Relaxed structures from a DFT study of the intrinsic stacking fault on (111) in a random diamond-cubic Si0.917Sn0.083 alloy

They can include metastable forms and reference structures, such as a clean host or a free molecule. Learned potentials proposed many of the starting structures, and made any amorphous part.

The alloy (Si132Sn12), relaxed in r2SCAN:
144
Lattice="11.7415 -6.7789 0 0 13.5579 0 0 -2.2596 19.2142" pbc="T T T"
Si 3.919 4.551 0.241
Si 7.847 -2.215 0.345
Si 3.939 -2.262 0.402
Sn 1.95 1.111 0.424
Si 5.882 1.151 0.362
Si 7.808 4.527 0.409
Si 11.714 4.484 0.394
Si 5.881 7.882 0.426
Si 9.784 7.852 0.35
Si 11.73 -2.371 0.463
Si 9.655 1.228 0.481
Si 2.056 7.999 0.463
Si 9.963 -5.753 2.699
Si 7.845 -2.07 2.694
Si 3.909 -2.252 2.787
Si 11.703 -2.282 2.829
Si 5.879 1.141 2.752
Si 9.768 1.182 2.836
Sn 3.886 4.502 2.792
Si 7.865 4.53 2.792
Si 5.75 7.848 2.771
Si 1.891 7.954 2.809
Si 0.001 11.284 2.78
Si 1.963 1.081 2.977
Sn 7.878 -4.497 3.427
Si 5.875 -1.086 3.514
Si 1.934 -1.189 3.607
Si 9.785 -1.078 3.585
Si 0.029 2.246 3.637
Si 7.811 2.287 3.59
Si 11.713 2.293 3.601
Si 9.826 5.617 3.59
Si 1.809 5.731 3.639
Si 3.844 9.034 3.559
Si 3.936 2.122 3.667
Si 5.985 5.683 3.66
Si 5.884 -0.932 5.869
Si 3.725 8.959 5.903
Si 1.94 -1.172 5.967
Si 9.807 -1.082 5.982
Si 0.055 2.237 5.992
Si 3.924 2.284 6.005
Si 7.842 2.31 5.954
Si 11.716 2.258 5.986
Si 1.909 5.64 6.001
Si 5.874 5.62 6.026
Si 9.828 5.595 5.988
Sn 7.97 -4.594 6.136
Si 3.884 0.032 6.622
Si 7.85 0.086 6.735
Si 3.876 6.752 6.74
Sn 5.689 -3.288 6.816
Si 10.011 -3.29 6.845
Si 0.012 -0.017 6.786
Si 1.966 3.383 6.761
Si 5.886 3.364 6.779
Si 9.8 3.371 6.775
Si 0.001 6.807 6.797
Si 1.891 10.151 6.792
Si 7.866 6.556 6.9
Si 7.871 0.177 9.103
Si 1.949 3.405 9.147
Si 5.91 3.429 9.148
Si 3.872 6.767 9.111
Si 11.735 -6.811 9.167
Si 9.974 -3.438 9.167
Sn 3.933 -0.029 9.172
Si 11.73 0.002 9.177
Si 9.805 3.404 9.161
Si 7.852 6.734 9.248
Si 1.897 10.113 9.18
Si 5.708 -3.49 9.33
Si 3.924 4.515 9.808
Si 5.832 7.812 9.937
Si 9.822 -5.671 9.95
Sn 7.854 -2.237 9.967
Si 1.835 1.192 10.01
Si 5.993 1.239 10.031
Si 9.827 1.171 9.97
Si 7.86 4.49 9.987
Si 11.737 4.511 9.983
Si 0.055 4.554 10.009
Si 1.933 7.883 9.968
Si 3.802 -2.412 10.105
Si 9.909 -5.579 12.335
Si 5.758 8 12.297
Si 11.711 -2.229 12.398
Si 1.927 1.095 12.389
Si 5.918 1.063 12.416
Si 9.803 1.102 12.376
Si 7.891 4.337 12.352
Sn 3.937 4.533 12.387
Si 11.73 4.518 12.391
Si 1.906 7.969 12.372
Si 3.849 -2.237 12.453
Si 7.851 -2.243 12.52
Si 5.847 -3.342 13.058
Si 9.793 -3.38 13.21
Si 0.003 -0.021 13.198
Si 3.906 0.02 13.196
Si 7.872 -0.006 13.238
Si 1.814 3.308 13.175
Si 6.019 3.256 13.237
Si 9.834 3.327 13.196
Si 0.01 6.797 13.186
Sn 7.817 6.762 13.225
Si 3.866 6.981 13.215
Si 1.918 10.19 13.229
Si 1.805 3.297 15.514
Si 11.698 -6.814 15.603
Sn 5.896 -3.384 15.619
Si 9.794 -3.413 15.6
Si 3.886 0.047 15.612
Si 7.888 0.033 15.62
Si 6.03 3.299 15.6
Si 9.8 3.364 15.597
Si 0.007 6.806 15.582
Si 3.899 6.947 15.583
Si 1.9 10.186 15.625
Si 7.841 6.727 15.803
Si 11.715 -2.25 16.26
Sn 3.889 4.511 16.345
Si 3.792 -2.185 16.433
Si 7.981 -2.162 16.45
Si 1.883 1.117 16.37
Si 5.909 1.085 16.408
Si 9.811 1.145 16.431
Si 11.7 4.498 16.37
Si 1.936 7.951 16.437
Si 9.796 -5.652 16.463
Si 7.89 4.463 16.475
Si 5.877 7.793 16.545
Si 1.943 1.238 18.726
Si 11.627 4.419 18.718
Si 9.791 -5.688 18.838
Si 4.026 -2.318 18.772
Si 7.835 -2.215 18.804
Sn 11.718 -2.232 18.811
Si 5.879 1.135 18.773
Si 9.748 1.15 18.822
Si 1.972 7.948 18.823
Si 7.814 4.492 18.852
Si 3.938 4.568 18.892
Si 5.879 7.877 18.898

The alloy (Si132Sn12), relaxed in r2SCAN:
144
Lattice="11.7415 -6.7789 0 0 13.5579 0 1.9569 1.1298 19.2129" pbc="T T T"
Si 3.921 4.542 0.242
Si 7.839 -2.216 0.349
Si 9.779 7.849 0.335
Sn 1.944 1.117 0.416
Si 5.883 1.153 0.361
Si 7.809 4.527 0.418
Si 11.711 4.477 0.388
Si 5.884 7.887 0.429
Si 3.937 11.287 0.408
Si 11.732 -2.372 0.469
Si 9.657 1.227 0.491
Si 2.049 7.998 0.458
Si 7.84 -2.07 2.699
Si 9.961 7.804 2.686
Si 11.707 -2.281 2.836
Si 5.881 1.139 2.751
Si 9.771 1.18 2.845
Sn 3.886 4.494 2.791
Si 7.865 4.531 2.797
Si 11.74 4.501 2.775
Si 5.754 7.854 2.772
Si 1.886 7.955 2.804
Si 3.908 11.3 2.791
Si 1.959 1.083 2.973
Sn 7.884 9.063 3.433
Si 5.872 -1.087 3.522
Si 11.766 -4.533 3.634
Si 9.785 -1.082 3.592
Si 7.813 2.287 3.59
Si 11.714 2.296 3.607
Si 9.828 5.62 3.587
Si 1.816 5.734 3.641
Si 3.841 9.03 3.557
Si 1.932 12.369 3.6
Si 3.938 2.116 3.666
Si 5.982 5.686 3.653
Si 5.882 -0.936 5.881
Si 3.719 8.952 5.899
Si 11.793 -4.542 5.989
Si 9.808 -1.086 5.992
Si 3.932 2.28 6.003
Si 7.844 2.311 5.95
Si 11.716 2.265 5.992
Si 1.921 5.644 6.005
Si 5.872 5.625 6.015
Si 9.828 5.601 5.985
Si 1.941 12.387 5.961
Sn 7.979 8.966 6.142
Si 3.881 0.03 6.629
Si 7.85 0.087 6.739
Si 1.97 3.377 6.74
Si 11.748 0.029 6.788
Si 5.893 3.372 6.77
Si 9.795 3.38 6.775
Si 3.887 6.757 6.763
Si 11.757 6.763 6.784
Si 1.896 10.154 6.792
Sn 5.683 10.253 6.81
Si 10.016 -3.294 6.873
Si 7.858 6.554 6.891
Si 7.867 0.184 9.106
Si 1.955 3.394 9.116
Si 5.918 3.444 9.134
Si 3.89 6.772 9.147
Si 9.979 -3.449 9.204
Sn 3.924 -0.029 9.182
Si 11.741 0.005 9.16
Si 9.799 3.418 9.162
Si 7.841 6.727 9.236
Si 11.74 6.745 9.165
Si 1.908 10.114 9.18
Si 5.7 10.044 9.323
Si 3.92 4.502 9.785
Sn 7.83 -2.248 9.934
Si 9.84 1.181 9.94
Si 9.809 7.85 9.944
Si 11.828 -2.224 9.984
Si 1.829 1.201 10.026
Si 5.98 1.264 10.013
Si 7.853 4.502 10.02
Si 11.744 4.509 9.971
Si 5.857 7.812 10.015
Si 1.936 7.885 9.97
Si 3.816 11.142 10.114
Si 9.812 1.137 12.333
Si 9.787 7.749 12.324
Si 11.848 -2.18 12.359
Si 1.893 1.112 12.417
Si 5.886 1.145 12.393
Sn 3.943 4.499 12.352
Si 7.872 4.461 12.413
Si 11.745 4.496 12.371
Si 5.9 7.941 12.418
Si 1.941 7.977 12.373
Si 7.7 -2.176 12.469
Si 3.852 11.312 12.463
Si 7.842 0.05 13.077
Si 3.901 0.03 13.189
Si 11.76 0.033 13.179
Si 9.829 3.368 13.185
Si 7.837 6.716 13.171
Si 11.721 6.708 13.196
Si 3.899 6.926 13.166
Si 1.923 10.199 13.212
Si 5.819 10.219 13.208
Sn 9.777 -3.408 13.251
Si 1.856 3.32 13.264
Si 6.011 3.315 13.284
Si 3.774 6.718 15.498
Si 3.872 0.029 15.6
Sn 7.867 0.034 15.632
Si 11.738 -0.012 15.579
Si 1.899 3.353 15.642
Si 9.842 3.406 15.585
Si 7.966 6.695 15.555
Si 11.742 6.749 15.596
Si 1.945 10.19 15.597
Si 5.85 10.302 15.578
Si 5.863 3.42 15.66
Si 9.807 -3.448 15.821
Si 3.843 4.52 16.343
Si 1.923 7.913 16.257
Si 1.915 1.096 16.365
Si 7.88 4.482 16.396
Si 11.75 4.53 16.427
Sn 5.85 7.891 16.384
Si 3.893 11.341 16.414
Si 7.83 -2.371 16.521
Si 11.746 -2.248 16.476
Si 5.752 1.195 16.461
Si 9.948 1.237 16.465
Si 9.829 7.843 16.467
Si 3.899 4.637 18.707
Si 13.583 7.8 18.712
Si 11.745 -2.29 18.846
Si 5.981 1.064 18.792
Si 9.797 1.176 18.815
Si 7.847 4.529 18.766
Si 11.696 4.536 18.82
Sn 1.928 7.931 18.808
Si 9.762 7.875 18.845
Si 3.93 11.338 18.808
Si 7.831 -2.291 18.882
Si 5.898 7.952 18.918

The alloy (Si132Sn12), relaxed in r2SCAN:
144
Lattice="11.7415 -6.7789 0 0 13.5579 0 -1.9569 1.1298 19.2146" pbc="T T T"
Si 3.926 4.547 0.246
Si 7.843 -2.221 0.345
Si 9.787 7.85 0.337
Si 3.937 -2.268 0.414
Sn 1.952 1.114 0.414
Si 5.88 1.154 0.36
Si 7.81 4.523 0.404
Si 5.882 7.889 0.42
Si -0.023 11.257 0.393
Si 9.66 1.223 0.476
Si -0.014 4.411 0.47
Si 2.054 8.003 0.476
Si 7.843 -2.073 2.695
Si 9.965 7.803 2.686
Si 3.908 -2.255 2.797
Si 5.879 1.14 2.751
Si 9.77 1.178 2.833
Si -0.038 4.499 2.833
Sn 3.889 4.499 2.796
Si 7.865 4.527 2.787
Si 5.752 7.854 2.765
Si 1.89 7.958 2.819
Si 0.003 11.278 2.78
Si 1.963 1.08 2.971
Sn 7.882 -4.499 3.421
Si 5.873 -1.088 3.521
Si 9.785 -1.081 3.589
Si 0.027 2.246 3.63
Si 7.812 2.285 3.586
Si 9.827 5.616 3.58
Si 1.81 5.734 3.641
Si 3.846 9.034 3.568
Si -0.034 9.07 3.608
Si 1.93 12.37 3.611
Si 3.936 2.12 3.665
Si 5.986 5.689 3.651
Si 5.88 -0.939 5.88
Si 7.841 2.309 5.949
Si 3.728 8.959 5.914
Si 9.81 -1.087 5.988
Si 0.051 2.237 5.984
Si 3.927 2.286 6.001
Si 1.911 5.645 6.002
Si 5.875 5.626 6.014
Si 9.828 5.595 5.977
Si -0.035 9.034 5.992
Si 1.934 12.389 5.973
Sn 7.976 -4.596 6.127
Si 3.88 0.036 6.625
Si 7.853 0.081 6.729
Si 1.965 3.384 6.739
Si 3.881 6.752 6.749
Si 5.891 3.374 6.769
Si 9.792 3.376 6.778
Si 0.001 6.804 6.812
Si 1.884 10.147 6.785
Sn 5.7 10.257 6.834
Si 0.003 13.546 6.787
Si 10.011 -3.297 6.857
Si 7.869 6.554 6.885
Si 7.878 0.175 9.092
Si 1.944 3.404 9.115
Si 5.919 3.447 9.137
Si 3.88 6.758 9.126
Si 9.968 -3.45 9.183
Sn 3.927 -0.019 9.175
Si 9.794 3.414 9.166
Si 7.855 6.729 9.227
Si -0.008 6.776 9.199
Si 1.889 10.101 9.166
Si -0.024 13.537 9.171
Si 5.724 10.041 9.355
Si 3.914 4.498 9.795
Sn 7.855 -2.234 9.98
Si 1.816 1.212 10.002
Si 9.823 1.182 9.969
Si 6.007 1.258 9.993
Si 0.062 4.533 10.008
Si 7.856 4.511 10.015
Si 5.853 7.781 9.966
Si 1.945 7.877 9.987
Si 9.796 7.876 9.986
Si -0.006 11.297 9.967
Si 3.803 11.131 10.054
Si 5.893 7.769 12.342
Si 1.869 1.148 12.384
Si 5.936 1.113 12.364
Si 9.797 1.16 12.374
Si -0.001 4.512 12.397
Sn 3.911 4.473 12.368
Si 7.885 4.475 12.403
Si 9.77 7.906 12.397
Si 1.955 7.961 12.401
Si -0.034 11.322 12.366
Si 3.753 11.365 12.373
Si 7.977 -2.172 12.528
Si 3.887 0.064 13.008
Si -0.002 6.777 13.122
Si 9.826 -3.403 13.234
Si 7.87 0.041 13.232
Si 9.823 3.397 13.184
Si 7.837 6.72 13.196
Si 3.915 6.881 13.225
Si 1.88 10.226 13.194
Si -0.032 13.544 13.201
Sn 5.857 -3.382 13.256
Si 1.821 3.321 13.282
Si 6.022 3.303 13.251
Si -0.135 6.695 15.476
Si 9.76 -3.428 15.627
Sn 3.947 0.027 15.581
Si 7.833 0.004 15.615
Si 5.944 3.403 15.623
Si 9.8 3.414 15.579
Si 4.046 6.721 15.585
Si 7.835 6.757 15.597
Si 1.929 10.307 15.568
Si -0.046 13.57 15.607
Si 1.911 3.418 15.661
Si 5.877 10.114 15.824
Si 9.774 1.139 16.253
Si 1.838 1.186 16.447
Si -0.072 4.525 16.383
Si 3.954 4.483 16.371
Si 7.858 4.533 16.426
Sn 1.917 7.899 16.385
Si 9.75 7.877 16.367
Si -0.015 11.337 16.428
Si 7.841 -2.256 16.456
Si 6.018 1.227 16.474
Si 5.921 7.851 16.479
Si 3.906 11.194 16.517
Si -0.015 4.642 18.735
Si 9.675 7.801 18.714
Si 7.835 -2.295 18.833
Si 2.072 1.06 18.783
Si 5.874 1.17 18.82
Sn 9.771 1.156 18.807
Si 3.927 4.528 18.75
Si 7.794 4.538 18.818
Si 0.02 11.336 18.819
Si 5.854 7.878 18.852
Si 1.976 7.957 18.92
Si 3.913 11.272 18.88

The alloy (Si132Sn12), relaxed in r2SCAN:
144
Lattice="11.7415 -6.7789 0 0 13.5579 0 1.9569 1.1298 19.2109" pbc="T T T"
Si 3.921 4.546 0.262
Si 11.732 -2.377 0.446
Si 7.861 -2.206 0.374
Sn 1.966 1.108 0.414
Si 5.891 1.165 0.4
Si 7.808 4.539 0.41
Si 11.701 4.473 0.405
Si 5.894 7.9 0.417
Si 9.793 7.851 0.36
Si 3.951 11.284 0.378
Si 9.639 1.223 0.468
Si 2.038 7.99 0.5
Si 7.852 -2.066 2.716
Si 9.966 7.806 2.707
Si 11.705 -2.284 2.819
Si 5.886 1.145 2.781
Si 9.761 1.178 2.83
Sn 3.887 4.497 2.81
Si 7.865 4.539 2.792
Si 11.734 4.501 2.79
Si 5.759 7.862 2.764
Si 1.881 7.951 2.838
Si 3.914 11.298 2.77
Si 1.972 1.079 2.971
Sn 7.884 9.064 3.441
Si 5.873 -1.091 3.526
Si 11.777 -4.533 3.629
Si 9.792 -1.078 3.593
Si 7.816 2.297 3.595
Si 11.699 2.291 3.613
Si 9.824 5.62 3.603
Si 3.846 9.034 3.56
Si 1.938 12.363 3.595
Si 3.938 2.12 3.686
Si 1.806 5.725 3.652
Si 5.985 5.696 3.654
Si 5.879 -0.944 5.886
Si 3.729 8.959 5.906
Si 11.799 -4.544 5.983
Si 9.809 -1.085 5.989
Si 3.926 2.284 6.022
Si 7.844 2.319 5.953
Si 11.704 2.256 5.998
Si 1.906 5.636 6.014
Si 5.875 5.631 6.02
Si 9.827 5.598 6.002
Si 1.947 12.382 5.957
Sn 7.974 8.966 6.148
Si 3.883 0.03 6.636
Si 7.85 0.093 6.724
Si 3.877 6.754 6.744
Si 11.738 0.025 6.809
Si 1.961 3.377 6.766
Si 5.893 3.379 6.776
Si 9.793 3.376 6.795
Si 11.767 6.761 6.776
Si 1.889 10.146 6.784
Si 10.019 -3.296 6.855
Si 7.864 6.561 6.912
Sn 5.692 10.256 6.85
Si 7.863 0.193 9.086
Si 1.938 3.396 9.149
Si 5.918 3.455 9.142
Si 3.871 6.766 9.119
Si 9.98 -3.452 9.18
Sn 3.931 -0.026 9.187
Si 11.717 -0.005 9.188
Si 9.797 3.411 9.184
Si 11.755 6.744 9.154
Si 1.893 10.097 9.171
Si 7.85 6.737 9.261
Si 5.718 10.048 9.374
Si 3.911 4.508 9.786
Sn 7.863 -2.222 9.932
Si 9.84 7.859 9.943
Si 11.793 -2.233 10.022
Si 1.84 1.193 10.036
Si 9.814 1.173 9.976
Si 5.985 1.27 10.007
Si 7.859 4.513 10.022
Si 11.744 4.512 9.968
Si 5.829 7.79 9.998
Si 1.921 7.866 9.967
Si 3.798 11.135 10.079
Sn 3.884 4.486 12.34
Si 9.949 7.834 12.307
Si 11.696 -2.255 12.396
Si 1.941 1.092 12.412
Si 5.906 1.154 12.37
Si 9.778 1.158 12.367
Si 7.884 4.507 12.391
Si 11.748 4.506 12.35
Si 5.752 7.833 12.364
Si 1.88 7.93 12.351
Si 3.857 11.273 12.396
Si 7.866 -2.075 12.454
Si 5.834 -1.107 13.022
Si 11.7 2.291 13.14
Si 3.837 9.023 13.144
Si 11.779 -4.514 13.206
Si 9.811 -1.056 13.24
Si 3.916 2.093 13.23
Si 7.842 2.265 13.205
Si 5.983 5.649 13.211
Si 9.838 5.629 13.166
Si 1.811 5.72 13.2
Sn 7.869 9.051 13.166
Si 1.92 12.397 13.191
Si 11.684 2.285 15.536
Si 3.737 9.083 15.505
Si 11.765 -4.515 15.606
Sn 5.861 -1.149 15.591
Si 9.865 -1.095 15.64
Si 3.897 2.241 15.619
Si 7.869 2.275 15.59
Si 5.894 5.503 15.564
Si 1.929 5.649 15.558
Si 9.792 5.659 15.574
Si 1.873 12.424 15.587
Si 8.014 9.078 15.719
Si 1.866 7.899 16.238
Si 3.874 4.514 16.319
Si 11.779 -2.267 16.422
Si 1.948 1.099 16.361
Si 9.793 1.154 16.403
Si 5.904 1.272 16.437
Si 7.878 4.503 16.379
Si 11.696 4.511 16.399
Sn 5.838 7.93 16.411
Si 9.873 7.875 16.45
Si 3.73 11.244 16.446
Si 8.004 -2.278 16.495
Si 3.911 4.628 18.702
Si 13.591 7.798 18.723
Si 11.743 -2.305 18.823
Si 6.022 1.076 18.786
Si 9.767 1.17 18.794
Si 7.841 4.533 18.77
Si 11.688 4.535 18.81
Sn 1.923 7.938 18.801
Si 9.783 7.895 18.844
Si 3.908 11.314 18.836
Si 7.88 -2.27 18.875
Si 5.886 7.96 18.952

The alloy (Si132Sn12), relaxed in r2SCAN:
144
Lattice="11.7415 -6.7789 0 0 13.5579 0 -1.9569 1.1298 19.2119" pbc="T T T"
Si 7.841 -2.213 0.334
Si 3.923 4.552 0.261
Si 3.941 -2.277 0.402
Sn 1.983 1.096 0.422
Si 5.87 1.162 0.388
Si 7.8 4.538 0.394
Si 9.79 7.843 0.356
Si 5.872 7.902 0.433
Si -0.023 11.245 0.414
Si 9.65 1.231 0.478
Si -0.002 4.41 0.471
Si 2.044 8 0.482
Si 7.841 -2.071 2.688
Si 9.965 7.8 2.702
Si 3.909 -2.258 2.787
Si 5.873 1.146 2.772
Si 9.766 1.18 2.836
Si -0.032 4.5 2.834
Sn 3.889 4.501 2.81
Si 7.862 4.536 2.78
Si 5.749 7.865 2.775
Si 1.884 7.956 2.827
Si 0.001 11.272 2.797
Si 1.977 1.073 2.979
Sn 7.884 -4.493 3.431
Si 5.872 -1.09 3.52
Si 9.784 -1.082 3.586
Si 0.037 2.244 3.625
Si 7.812 2.294 3.585
Si 9.825 5.613 3.594
Si 3.841 9.036 3.569
Si -0.036 9.066 3.623
Si 1.938 12.362 3.611
Si 3.937 2.123 3.69
Si 1.81 5.732 3.654
Si 5.988 5.696 3.655
Si 5.88 -0.942 5.88
Si 7.843 2.318 5.946
Si 3.724 8.958 5.911
Si 9.808 -1.086 5.987
Si 0.06 2.235 5.981
Si 3.927 2.284 6.025
Si 1.908 5.64 6.016
Si 5.877 5.631 6.019
Si 9.828 5.596 5.994
Si -0.035 9.035 6.008
Si 1.945 12.381 5.971
Sn 7.974 -4.589 6.14
Si 3.883 0.028 6.638
Si 7.848 0.091 6.721
Si 3.876 6.754 6.745
Si 1.963 3.379 6.766
Si 5.893 3.379 6.772
Si 9.789 3.378 6.793
Si -0.004 6.803 6.818
Si 1.889 10.145 6.8
Sn 5.689 10.257 6.839
Si 0.019 13.543 6.776
Si 10.018 -3.298 6.855
Si 7.866 6.563 6.903
Si 7.862 0.187 9.082
Si 1.945 3.396 9.149
Si 5.918 3.455 9.137
Si 3.87 6.765 9.117
Si 9.979 -3.452 9.181
Sn 3.928 -0.034 9.19
Si 9.791 3.416 9.184
Si 7.852 6.741 9.25
Si -0.019 6.776 9.202
Si 1.895 10.095 9.187
Si 0.006 13.53 9.154
Si 5.711 10.046 9.36
Si 3.919 4.511 9.79
Sn 7.854 -2.232 9.927
Si 1.839 1.192 10.032
Si 9.809 1.176 9.971
Si 5.985 1.267 9.993
Si 0.057 4.541 10.017
Si 7.851 4.523 10.022
Si 5.831 7.788 9.975
Si 1.933 7.866 9.994
Si 9.834 7.863 9.956
Si 0.001 11.299 9.96
Si 3.801 11.13 10.097
Si 9.938 -5.724 12.327
Si 5.904 1.156 12.349
Sn 3.904 4.5 12.345
Si 5.758 7.833 12.333
Si 0.012 11.296 12.336
Si 7.851 -2.093 12.448
Si 1.944 1.09 12.407
Si 9.769 1.166 12.357
Si -0.034 4.513 12.387
Si 7.87 4.524 12.392
Si 1.908 7.931 12.392
Si 3.87 11.267 12.42
Si 5.839 -1.093 13.036
Si -0.036 9.082 13.103
Sn 7.845 -4.519 13.198
Si 9.805 -1.071 13.183
Si 3.92 2.099 13.204
Si 0.042 2.255 13.213
Si 7.821 2.283 13.188
Si 9.835 5.617 13.162
Si 1.82 5.706 13.21
Si 5.986 5.685 13.248
Si 3.889 9.017 13.187
Si 1.929 12.397 13.195
Si -0.147 9.143 15.473
Sn 5.882 -1.1 15.61
Si 9.832 -1.131 15.559
Si 0 2.225 15.616
Si 3.917 2.248 15.583
Si 7.805 2.325 15.569
Si 1.944 5.503 15.557
Si 5.894 5.668 15.626
Si 9.77 5.653 15.566
Si 4.034 9.068 15.562
Si 1.904 12.401 15.595
Si 7.881 8.997 15.766
Si 9.734 1.144 16.236
Si 3.932 4.497 16.344
Si 1.982 1.101 16.378
Si -0.009 4.485 16.368
Si 7.843 4.546 16.411
Si 9.819 7.847 16.392
Sn 1.906 7.915 16.379
Si -0.06 11.324 16.396
Si 7.982 -2.318 16.477
Si 5.881 1.31 16.456
Si 5.898 7.911 16.467
Si 3.795 11.239 16.458
Si 3.913 4.527 18.746
Si -0.001 4.622 18.737
Si 9.694 7.787 18.747
Si 2.103 1.044 18.753
Si 5.853 1.192 18.823
Sn 9.758 1.16 18.801
Si 7.789 4.545 18.819
Si 0.013 11.326 18.81
Si 3.916 11.27 18.85
Si 7.847 -2.3 18.855
Si 5.837 7.907 18.856
Si 1.971 7.962 18.928

The alloy (Si132Sn12), relaxed in r2SCAN:
144
Lattice="11.7415 -6.7789 0 0 13.5579 0 0 -2.2596 19.2124" pbc="T T T"
Si 3.911 4.563 0.272
Si 3.941 -2.282 0.421
Si 7.851 -2.223 0.364
Sn 1.963 1.098 0.416
Si 5.875 1.156 0.364
Si 11.71 4.479 0.402
Si 7.811 4.558 0.407
Si 9.79 7.846 0.362
Si 5.881 7.9 0.409
Si 11.734 -2.379 0.463
Si 9.654 1.229 0.484
Si 2.05 7.995 0.47
Si 9.965 -5.756 2.709
Si 7.846 -2.078 2.71
Si 3.912 -2.263 2.799
Si 11.705 -2.284 2.83
Si 5.876 1.141 2.756
Si 9.768 1.181 2.839
Sn 3.881 4.506 2.817
Si 7.868 4.547 2.789
Si 5.752 7.86 2.758
Si 1.887 7.953 2.818
Si 0 11.281 2.789
Si 1.971 1.076 2.973
Sn 7.881 -4.501 3.44
Si 5.875 -1.088 3.524
Si 1.937 -1.192 3.608
Si 9.787 -1.081 3.59
Si 0.036 2.244 3.633
Si 7.811 2.298 3.581
Si 11.709 2.292 3.611
Si 9.828 5.619 3.603
Si 3.845 9.03 3.566
Si 3.938 2.121 3.68
Si 1.802 5.734 3.655
Si 5.986 5.698 3.653
Si 5.883 -0.938 5.882
Si 7.841 2.32 5.944
Si 3.725 8.955 5.909
Si 1.945 -1.173 5.967
Si 9.809 -1.085 5.987
Si 0.061 2.233 5.989
Si 3.927 2.281 6.022
Si 11.709 2.259 5.997
Si 1.905 5.641 6.017
Si 5.874 5.632 6.017
Si 9.828 5.598 5.999
Sn 7.971 -4.594 6.147
Si 3.886 0.025 6.643
Si 7.853 0.093 6.722
Si 3.877 6.751 6.747
Sn 5.688 -3.299 6.837
Si 0.019 -0.021 6.784
Si 11.736 0.027 6.812
Si 1.965 3.379 6.768
Si 5.891 3.38 6.774
Si 9.793 3.376 6.788
Si 1.89 10.149 6.788
Si 10.017 -3.299 6.851
Si 7.862 6.557 6.907
Si 7.871 0.187 9.085
Si 5.916 3.456 9.142
Si 3.872 6.763 9.119
Si 9.98 -3.455 9.175
Si 0.003 -0.04 9.162
Sn 3.935 -0.04 9.197
Si 11.72 0 9.192
Si 1.946 3.398 9.155
Si 9.796 3.414 9.18
Si 1.894 10.103 9.171
Si 7.846 6.734 9.253
Si 5.711 -3.508 9.358
Si 3.918 4.512 9.813
Si 9.827 -5.699 9.944
Sn 7.859 -2.234 9.924
Si 1.838 1.185 10.019
Si 9.816 1.182 9.975
Si 5.994 1.268 9.993
Si 0.051 4.547 10.013
Si 7.858 4.514 10.022
Si 5.828 7.797 9.977
Si 1.929 7.878 9.962
Si 0.002 11.286 9.982
Si 3.797 -2.437 10.106
Si 9.927 -5.726 12.308
Si 5.919 1.153 12.348
Si 5.757 7.846 12.336
Si 1.9 7.948 12.343
Si 3.862 -2.309 12.433
Si 11.692 -2.248 12.383
Si 7.855 -2.096 12.444
Si 1.938 1.078 12.384
Si 9.779 1.173 12.365
Sn 3.902 4.505 12.379
Si 7.887 4.514 12.392
Si 0.013 11.273 12.373
Si 5.837 -1.103 13.007
Sn 7.85 -4.517 13.214
Si 1.928 -1.163 13.206
Si 9.788 -1.047 13.195
Si 3.918 2.076 13.177
Si 0.033 2.255 13.163
Si 7.84 2.276 13.215
Si 11.719 2.272 13.164
Si 9.84 5.626 13.169
Si 6.014 5.695 13.221
Si 1.802 5.753 13.173
Si 3.863 8.99 13.209
Si 11.731 -4.531 15.544
Si 3.901 2.115 15.546
Si 1.8 5.766 15.52
Si 1.894 -1.173 15.609
Sn 5.875 -1.153 15.568
Si 9.793 -1.095 15.577
Si 7.854 2.31 15.609
Si 11.713 2.262 15.57
Si 9.811 5.658 15.577
Si 6.04 5.751 15.584
Si 3.889 8.963 15.609
Si 7.882 -4.54 15.79
Si 11.712 -2.262 16.242
Si 11.698 4.486 16.348
Sn 3.892 4.561 16.335
Si 9.837 -5.685 16.442
Si 3.787 -2.371 16.416
Si 1.919 1.094 16.357
Si 9.778 1.139 16.418
Si 5.904 1.249 16.437
Si 7.893 4.553 16.418
Si 1.901 7.932 16.419
Si 7.976 -2.299 16.469
Si 5.891 7.94 16.475
Si 1.955 1.234 18.729
Si 11.629 4.411 18.714
Si 9.799 -5.705 18.839
Si 4.037 -2.357 18.772
Si 7.83 -2.221 18.831
Sn 11.713 -2.238 18.805
Si 5.875 1.166 18.803
Si 9.738 1.154 18.824
Si 7.815 4.527 18.823
Si 1.966 7.942 18.825
Si 3.936 4.574 18.896
Si 5.885 7.893 18.867
